Relaxed point defects in Sc2LuN3 (P-3m1)

Each is one defect in a periodic cell, named by the atoms that it adds and removes. Nearby atoms may have rearranged, and its site needn't be the most stable one. Unless it was free, the lattice is the bulk crystal's, which may come from another functional.

One N vacancy (Lu12N35Sc24), relaxed in r2SCAN:
71
Lattice="6.4793 0 -7.9282 -3.2397 5.6113 -7.9282 0 0 23.7847" pbc="T T T"
Sc 3.238 3.656 -10.56
N 1.623 4.679 -9.323
N 4.864 0.934 -6.533
N -0.009 3.746 -6.543
N 3.237 3.743 -6.547
Sc -1.547 4.632 -5.296
Sc 1.638 4.673 -5.254
Sc 3.248 1.865 -5.249
N 3.251 -0.001 -3.965
N -1.625 2.816 -3.965
N 1.62 2.806 -3.964
Sc 1.602 0.938 -2.674
Sc -0.008 3.746 -2.68
Sc 3.23 3.753 -2.68
Sc 4.786 0.979 -2.632
N 0.003 1.869 -1.382
N 3.249 1.865 -1.385
N -1.624 4.678 -1.395
N 1.622 4.673 -1.382
Lu 0 0 0.02
Lu 3.24 0 0
Lu -1.62 2.806 0
Lu 1.623 2.81 -0.01
N 1.616 0.932 1.395
N 4.862 0.937 1.382
N 0 3.73 1.385
N 3.243 3.742 1.382
Sc 0.002 1.956 2.632
Sc 3.231 1.866 2.68
Sc -1.626 4.693 2.674
Sc 1.625 4.691 2.68
N 3.228 0.001 3.965
N -1.615 2.795 3.965
N 1.614 2.796 3.963
Sc 4.875 0.938 5.249
Sc 0 3.731 5.249
Sc 1.694 0.976 5.296
Sc 3.251 3.755 5.254
N 0.001 1.866 6.533
N 3.231 1.865 6.543
N -1.619 4.68 6.547
N 1.62 4.679 6.547
Lu 0 0 7.908
Lu 3.245 0 7.938
Lu -1.622 2.81 7.938
Lu 1.62 2.806 7.928
N 1.62 0.932 9.31
N 4.858 0.932 9.31
N 0.009 3.746 9.314
N 3.239 3.745 9.323
Sc -0.011 1.856 10.602
Sc 3.24 1.88 10.608
Sc 1.545 4.635 10.56
Sc -1.635 4.673 10.608
N 0 0 11.892
N 3.24 0 11.892
N -1.62 2.806 11.892
N 1.626 2.815 11.893
Sc 1.615 0.92 13.177
Sc 4.866 0.918 13.183
Sc 0.008 3.745 13.177
N -0.004 1.87 14.475
N 3.239 1.881 14.471
N -1.623 4.674 14.475
Lu 3.234 0 15.846
Lu -1.617 2.801 15.846
Lu 0 0 15.856
Lu 1.617 2.801 15.867
N 1.617 0.938 17.238
Sc 0.01 1.858 18.536
N 0 0 19.821
